Relaxed point defects in TiMoAl6 (P4/mmm)

Each is one defect in a periodic cell, named by the atoms that it adds and removes. Nearby atoms may have rearranged, and its site needn't be the most stable one. Unless it was free, the lattice is the bulk crystal's, which may come from another functional.

One interstitial He atom (Al48HeMo8Ti8), relaxed in r2SCAN with the lattice free:
65
Lattice="-7.6075 -7.6075 0 7.6075 0 -8.4452 15.2149 -15.2149 -16.8905" pbc="T T T"
Al 15.215 -20.862 -23.307
Al 17.124 -19.014 -23.26
Al 19.014 -17.124 -23.26
Al 20.862 -15.215 -23.307
Mo 13.304 -20.911 -21.127
Al 15.215 -19.028 -21.141
Mo 17.118 -17.118 -21.135
Al 19.028 -15.215 -21.141
Al 11.406 -20.912 -19.007
Al 9.518 -19.024 -19.007
Al 13.305 -19.013 -19.007
Al 11.416 -17.125 -19.007
Al 15.215 -17.118 -19.009
Al 13.312 -15.215 -19.009
Al 17.118 -15.215 -19.009
Al 15.215 -13.312 -19.009
Al 9.513 -20.917 -16.921
Ti 11.411 -19.019 -16.911
Al 9.515 -17.123 -16.893
Al 13.31 -17.12 -16.921
Ti 11.404 -15.215 -16.915
Ti 15.215 -15.215 -16.913
Al 13.31 -13.31 -16.921
Ti 15.215 -11.404 -16.915
Al 7.607 -17.116 -14.812
Al 9.509 -15.215 -14.812
Al 7.607 -13.314 -14.812
Al 11.406 -13.305 -14.815
Al 9.517 -11.416 -14.815
Al 13.305 -11.406 -14.815
Al 11.416 -9.517 -14.815
Al 13.314 -7.607 -14.812
Mo 5.704 -17.118 -12.69
Al 7.607 -15.215 -12.687
Mo 5.704 -13.312 -12.69
Mo 9.51 -13.312 -12.69
Al 7.607 -11.402 -12.695
Al 11.411 -11.411 -12.682
Mo 9.519 -9.519 -12.682
Al 11.402 -7.607 -12.695
Al 7.607 -7.607 -12.163
Al 3.809 -13.305 -10.562
Al 1.91 -11.406 -10.562
Al 5.697 -11.416 -10.562
Al 3.799 -9.518 -10.562
Al 1.968 -15.215 -10.503
Al 7.607 -9.576 -10.503
Al 5.639 -7.607 -10.503
Al 7.607 -5.639 -10.503
Ti 3.804 -11.411 -8.466
Al 1.905 -9.513 -8.476
Ti 3.81 -7.607 -8.469
Ti 7.607 -7.607 -8.474
Ti 7.607 -3.81 -8.469
Al 1.908 -13.307 -8.448
Al 5.7 -9.515 -8.448
Al 5.7 -5.7 -8.448
Al 0 -9.568 -6.417
Al 1.961 -7.607 -6.417
Al 3.808 -5.698 -6.37
Al 5.698 -3.808 -6.37
He 0 -7.607 -5.411
Mo -1.911 -9.519 -4.237
Mo 1.911 -5.696 -4.237
Al 3.804 -3.804 -4.237

One interstitial H atom (Al48HMo8Ti8), relaxed in r2SCAN with the lattice free:
65
Lattice="-7.6008 -7.6008 0 7.6008 0 -8.4071 15.2017 -15.2017 -16.8142" pbc="T T T"
Al 15.204 -20.841 -23.128
Al 17.112 -18.991 -23.143
Al 18.998 -17.105 -23.143
Al 20.848 -15.197 -23.128
Mo 17.096 -17.089 -21.025
Al 9.505 -18.999 -18.908
Al 11.405 -17.099 -18.908
Al 13.301 -15.197 -18.909
Al 15.204 -13.294 -18.909
Al 9.506 -20.895 -16.822
Ti 11.404 -18.998 -16.825
Al 9.504 -17.098 -16.821
Al 13.301 -17.1 -16.822
Ti 11.409 -15.197 -16.821
Al 13.301 -13.294 -16.822
Ti 15.204 -11.402 -16.821
Al 7.603 -17.098 -14.736
Al 9.504 -15.197 -14.736
Al 7.603 -13.296 -14.736
Al 11.397 -13.29 -14.736
Al 9.511 -11.403 -14.736
Al 13.296 -11.39 -14.736
Al 11.41 -9.504 -14.736
Al 13.303 -7.596 -14.736
Mo 5.711 -17.089 -12.618
Al 3.81 -15.197 -12.599
Al 7.603 -15.197 -12.617
Mo 5.711 -13.305 -12.618
Mo 9.495 -13.305 -12.618
Al 7.603 -11.404 -12.599
Al 11.404 -11.397 -12.615
Mo 9.49 -9.483 -12.631
Al 7.603 -7.596 -12.516
Al 1.909 -15.197 -10.491
Al 3.804 -13.295 -10.501
Al 1.904 -11.395 -10.501
Al 5.701 -11.398 -10.501
Al 3.802 -9.498 -10.501
Al 7.603 -9.503 -10.491
Al 5.697 -7.596 -10.491
Al 7.603 -5.69 -10.491
Al 1.903 -13.297 -8.414
Ti 3.803 -11.397 -8.418
Al 1.906 -9.5 -8.415
Al 5.703 -9.497 -8.414
Ti 0.002 -7.596 -8.403
Ti 3.798 -7.596 -8.414
Ti 7.603 -7.596 -8.413
Al 5.703 -5.696 -8.414
Ti 7.603 -3.791 -8.414
H 0.002 -7.596 -6.608
Al 0.002 -9.553 -6.314
Al 1.959 -7.596 -6.314
Al 3.809 -5.689 -6.328
Al 5.696 -3.802 -6.328
Mo -1.884 -9.483 -4.224
Al -3.805 -7.596 -4.192
Mo -1.884 -5.709 -4.224
Mo 1.889 -5.709 -4.224
Al 0.002 -3.789 -4.192
Al 3.803 -3.796 -4.208
Al -5.696 -7.596 -2.095
Al -3.799 -5.694 -2.094
Al -1.9 -3.795 -2.094
Al 0.002 -1.898 -2.095

One interstitial O atom (Al48Mo8OTi8), relaxed in r2SCAN with the lattice free:
65
Lattice="-7.5951 -7.5951 0 7.5951 0 -8.4539 15.1902 -15.1902 -16.9078" pbc="T T T"
Al 15.193 -20.876 -23.284
Al 17.094 -18.986 -23.268
Al 18.989 -17.092 -23.268
Al 20.878 -15.19 -23.284
Al 15.193 -18.977 -21.169
Al 18.98 -15.19 -21.169
Mo 13.292 -20.885 -21.138
Al 11.395 -18.988 -21.128
Mo 13.279 -17.104 -21.13
Mo 17.107 -13.276 -21.13
Al 9.507 -18.987 -19.007
Al 11.395 -17.1 -19.007
Al 13.283 -15.19 -19.027
Al 15.193 -13.281 -19.027
Al 9.498 -20.885 -16.918
Al 9.503 -17.096 -16.898
Al 13.292 -17.091 -16.918
Ti 11.382 -15.19 -16.925
Ti 15.193 -15.19 -16.926
Al 9.503 -13.284 -16.898
Al 13.292 -13.29 -16.918
Ti 11.395 -11.393 -16.906
Ti 15.193 -11.379 -16.925
Al 13.287 -9.501 -16.898
Ti 7.598 -15.19 -16.781
Al 7.598 -17.089 -14.789
Al 5.699 -15.19 -14.789
Al 9.496 -15.19 -14.789
Al 7.598 -13.291 -14.789
Al 11.394 -13.289 -14.814
Al 9.499 -11.394 -14.814
Al 13.291 -11.391 -14.814
Al 11.397 -9.496 -14.814
Al 7.598 -15.19 -12.69
Mo 5.684 -13.276 -12.676
Al 3.8 -11.393 -12.675
Al 7.598 -11.403 -12.715
Mo 9.498 -9.496 -12.684
Al 11.405 -7.595 -12.715
Al 1.963 -15.19 -10.608
Al 3.8 -13.281 -10.553
Al 1.912 -11.393 -10.553
Al 5.688 -11.392 -10.553
Al 7.598 -9.556 -10.608
Al 3.8 -9.505 -10.553
Al 5.637 -7.595 -10.608
Al 7.598 -5.634 -10.608
O 7.598 -7.595 -10.415
Al 1.903 -9.496 -8.464
Ti 3.813 -7.595 -8.471
Ti 3.8 -3.798 -8.452
Ti 7.598 -3.811 -8.471
Al 5.692 -5.689 -8.444
Al 0.002 -9.505 -6.376
Al 1.912 -7.595 -6.376
Al 3.802 -5.694 -6.36
Al 5.696 -3.799 -6.36
Al 0.002 -7.595 -4.35
Mo -1.898 -9.496 -4.231
Mo 1.903 -5.694 -4.231
Mo 1.916 -1.914 -4.222
Al -5.683 -7.595 -2.119
Al -3.795 -5.686 -2.099
Al -1.907 -3.798 -2.099
Al 0.002 -1.91 -2.119

One interstitial C atom (Al48CMo8Ti8), relaxed in r2SCAN with the lattice free:
65
Lattice="7.6177 -7.6345 0 7.6177 0 -8.3984 15.2353 15.2688 -16.7968" pbc="T T T"
Al 28.573 7.635 -23.122
Al 26.664 9.536 -23.115
Mo 24.722 9.536 -21.045
Mo 20.957 13.354 -21.012
Al 22.864 5.744 -18.907
Al 20.955 7.635 -18.902
Al 19.046 9.536 -18.91
Al 20.955 11.437 -18.902
Al 17.161 11.486 -18.913
Al 19.056 13.353 -18.905
C 22.864 1.902 -16.813
Ti 22.864 3.916 -16.813
Al 20.932 5.752 -16.813
Ti 19.051 7.623 -16.813
Ti 22.864 7.629 -16.813
Al 17.226 9.536 -16.813
Al 20.952 9.536 -16.813
Ti 19.051 11.449 -16.813
Al 20.95 -0.048 -14.713
Al 19.065 1.902 -14.716
Al 17.156 3.803 -14.724
Al 20.95 3.851 -14.713
Al 15.247 5.694 -14.719
Al 19.056 5.719 -14.721
Al 17.161 7.587 -14.713
Al 15.247 9.536 -14.696
Al 19.055 0.008 -12.614
Mo 13.389 1.902 -12.581
Mo 17.104 1.902 -12.581
Al 15.247 3.83 -12.622
Al 19.056 3.795 -12.614
Mo 13.339 5.719 -12.614
Mo 17.154 5.719 -12.614
Al 15.247 7.608 -12.606
Mo 13.389 9.536 -12.646
Al 15.247 -1.941 -10.508
Al 13.333 -0.048 -10.514
Al 11.447 1.902 -10.511
Al 15.247 1.902 -10.532
Al 9.539 3.803 -10.504
Al 13.332 3.851 -10.514
Al 11.438 5.719 -10.507
Al 9.543 7.587 -10.514
Ti 15.247 -3.825 -8.415
Al 9.561 -1.883 -8.415
Al 13.315 -1.948 -8.415
Ti 15.247 -0.112 -8.415
Ti 11.443 -0.011 -8.415
Al 9.541 1.902 -8.415
Al 13.268 1.902 -8.415
Ti 11.443 3.815 -8.415
Al 9.561 5.686 -8.415
Al 9.543 -3.783 -6.315
Al 13.337 -3.832 -6.325
Al 7.629 -1.89 -6.321
Al 11.438 -1.915 -6.322
Al 9.539 0.001 -6.325
Al 7.629 1.902 -6.329
Al 11.438 -7.626 -4.215
Al 7.629 -3.805 -4.207
Al 11.438 -3.839 -4.215
Mo 9.537 -1.916 -4.215
Al 7.629 -0.026 -4.223
Al 7.629 -5.733 -2.102
Al 1.921 0.001 -2.105

One interstitial F atom (Al48FMo8Ti8), relaxed in r2SCAN with the lattice free:
65
Lattice="7.6182 -7.6182 0 0.0079 -7.6104 -8.4346 15.2811 -15.1919 -16.9078" pbc="T T T"
Al 17.168 -22.806 -23.199
Al 15.279 -20.916 -23.199
Al 19.099 -26.604 -21.119
Mo 16.894 -21.19 -20.987
Al 19.058 -20.938 -19.066
Al 17.146 -19.027 -19.066
Al 19.097 -24.697 -19.02
Al 17.13 -22.851 -19.008
Al 15.234 -20.955 -19.008
Al 13.387 -18.987 -19.02
Ti 19.093 -22.797 -16.913
Al 13.393 -20.905 -16.942
Al 17.169 -20.915 -16.91
Ti 11.481 -18.985 -16.917
Ti 15.287 -18.991 -16.913
Ti 19.077 -19.007 -16.914
Al 9.561 -17.074 -16.942
Al 13.381 -17.086 -16.921
Al 15.271 -20.91 -14.795
Al 19.084 -20.903 -14.801
Al 13.372 -18.994 -14.797
Al 17.182 -19.001 -14.801
Al 11.472 -17.094 -14.797
Al 15.272 -17.11 -14.818
Al 9.557 -15.195 -14.795
Al 13.356 -15.195 -14.818
Al 15.288 -19.009 -12.676
Mo 13.333 -17.134 -12.669
Mo 17.16 -17.124 -12.678
Mo 9.551 -16.993 -12.667
Al 15.151 -15.316 -12.655
Al 11.457 -15.179 -12.676
Mo 5.855 -13.297 -12.667
Mo 9.563 -13.285 -12.672
Mo 13.343 -13.306 -12.678
Al 7.661 -15.187 -12.644
Al 3.85 -11.38 -12.465
Al 11.456 -13.288 -10.562
Al 9.56 -11.393 -10.562
Al 9.548 -15.192 -10.54
Al 13.327 -15.232 -10.529
Al 7.656 -13.3 -10.54
Al 5.743 -11.432 -10.531
Al 3.798 -9.487 -10.531
Al 7.617 -9.522 -10.53
Ti 7.625 -15.223 -8.445
Al 5.726 -13.317 -8.427
Al 9.544 -13.304 -8.408
Ti 7.637 -11.4 -8.431
Al 1.913 -9.504 -8.427
Al 5.71 -9.52 -8.431
Ti 3.83 -7.593 -8.431
Ti 7.621 -7.609 -8.443
Al 11.642 -13.389 -6.435
Al 9.459 -11.206 -6.435
Al 5.721 -11.413 -6.32
Al 3.817 -9.509 -6.32
Al 7.602 -9.461 -6.329
Al 5.768 -7.628 -6.329
F 10.522 -12.326 -5.369
Al 7.694 -11.427 -4.232
Mo 5.732 -9.498 -4.222
Al 3.803 -7.536 -4.232
Al 7.637 -9.497 -2.122
Al 5.733 -7.593 -2.122

One interstitial Cl atom (Al48ClMo8Ti8), relaxed in r2SCAN with the lattice free:
65
Lattice="-7.6542 -7.648 0 -0.0003 7.6484 -8.5146 15.3084 15.296 -17.0291" pbc="T T T"
Al 7.666 13.4 -23.418
Mo 5.735 13.353 -21.294
Mo 9.815 17.199 -21.272
Al 11.542 19.141 -21.312
Al 7.666 15.207 -21.098
Al 5.767 11.506 -19.189
Al 9.565 11.505 -19.188
Al 7.666 13.386 -19.156
Al 9.626 15.299 -19.162
Al 11.506 17.201 -19.217
Al 5.653 9.554 -17.325
Al 1.945 9.553 -17.051
Ti 7.665 11.637 -17.121
Ti 7.665 15.302 -17.052
Ti 3.859 11.474 -17.043
Al 9.6 13.412 -17.042
Ti 11.514 15.282 -17.042
Cl 7.666 9.553 -16.115
Al 1.926 7.648 -14.938
Al 3.86 9.554 -14.947
Al 7.665 13.355 -14.904
Al 11.493 13.377 -14.923
Al 5.72 7.6 -14.846
Al 5.719 11.507 -14.846
Al 9.612 11.507 -14.846
Al 7.666 9.553 -13.986
Mo 1.942 5.754 -12.779
Al 0.011 7.636 -12.831
Al 3.789 7.614 -12.798
Mo 5.516 9.556 -12.757
Al 0.011 3.9 -12.583
Al 1.91 7.601 -10.674
Al 3.825 9.554 -10.702
Al 7.666 9.553 -10.715
Al -1.949 3.808 -10.647
Al 1.971 3.808 -10.648
Al 0.011 5.721 -10.641
Al 3.839 5.729 -10.642
Al 5.706 7.651 -10.648
Al -5.63 1.905 -8.811
Ti 0.011 7.47 -8.607
Al -1.923 1.906 -8.536
Ti 0.011 3.805 -8.537
Al -1.923 5.695 -8.528
Al 1.946 5.694 -8.528
Al 5.732 5.764 -8.528
Ti 3.817 7.633 -8.528
Al -1.903 0 -6.424
Al -3.838 1.905 -6.432
Al 0.011 1.905 -6.423
Al -1.904 3.811 -6.423
Al 1.926 3.811 -6.424
Al 3.839 5.729 -6.41
Al -5.697 -0.048 -6.332
Mo -5.711 -1.942 -4.265
Mo -1.92 -1.895 -4.265
Al -3.765 -0.035 -4.284
Mo -1.876 1.905 -4.295
Mo 1.899 1.906 -4.295
Al 0.012 3.823 -4.317
Al 3.788 3.846 -4.284
Al -1.887 -0.047 -2.159
Al 0.011 1.905 -2.227
Al -3.816 -1.919 -2.126
Ti -3.837 -3.823 -0.013
